Relaxed structures: Fm-3m NbN(100) on R-3c Al2O3(01-12)

5 cells of NbN(100) on 2 of Al2O3(01-12), with [031] along [20-2-1]; the film is strained by +3.9% and −3.6% in the plane and +0.3% along its normal. The learned potential PET-MAD placed the film on the substrate, for up to three pairs of terminations. DFT then relaxed up to 6 Å on each side of the interface, with the rest of the substrate held and the rest of the film rigid, and the same atoms of each slab alone.

The strained slab of Fm-3m NbN(100) alone (30 N and 30 Nb atoms), relaxed in r2SCAN+rVV10:
60
Lattice="4.7491 5.1145 0 -4.7491 5.1145 0 0 0 25.6" pbc="T T F"
N -3.244 4.343 7.02
N -0.359 3.256 7.064
N 3.39 5.419 7.104
N -2.259 7.386 7.134
N 0.552 6.406 7.177
Nb 0.597 1.213 7.408
Nb 1.518 4.35 7.442
Nb -1.297 5.286 7.434
Nb 2.426 7.507 7.417
Nb -0.432 8.527 7.435
Nb -0.453 3.39 9.368
Nb -3.241 4.309 9.385
Nb 3.465 5.203 9.396
Nb 0.638 6.189 9.394
Nb -2.302 7.404 9.382
N 0.523 1.298 9.509
N 2.478 7.323 9.512
N -0.325 8.259 9.539
N 1.533 4.217 9.598
N -1.366 5.417 9.581
N -0.427 3.43 11.621
N -3.263 4.417 11.621
N 3.412 5.383 11.636
N 0.553 6.415 11.635
N -2.325 7.501 11.63
Nb 0.52 1.405 11.807
Nb 1.477 4.427 11.819
Nb -1.4 5.511 11.823
Nb 2.463 7.495 11.786
Nb -0.373 8.45 11.777
N 0.619 0.961 13.89
Nb -0.331 3.007 13.89
Nb -3.181 4.029 13.89
N 1.568 4.029 13.89
N -1.281 5.052 13.89
Nb 3.468 5.052 13.89
Nb 0.618 6.075 13.89
Nb -2.231 7.098 13.89
N 2.518 7.098 13.89
N -0.331 8.121 13.89
N -0.332 3.016 16.054
N -3.181 4.039 16.054
N 3.467 5.062 16.054
N 0.618 6.085 16.054
N -2.231 7.108 16.054
Nb 0.619 0.971 16.244
Nb 1.568 4.04 16.244
Nb -1.281 5.063 16.244
Nb 2.518 7.109 16.244
Nb -0.331 8.131 16.244
Nb -0.328 3.005 18.166
Nb -3.177 4.028 18.166
Nb 3.471 5.051 18.166
Nb 0.622 6.074 18.166
Nb -2.228 7.097 18.166
N 0.622 0.961 18.437
N 1.572 4.03 18.437
N -1.278 5.053 18.437
N 2.522 7.098 18.437
N -0.328 8.121 18.437
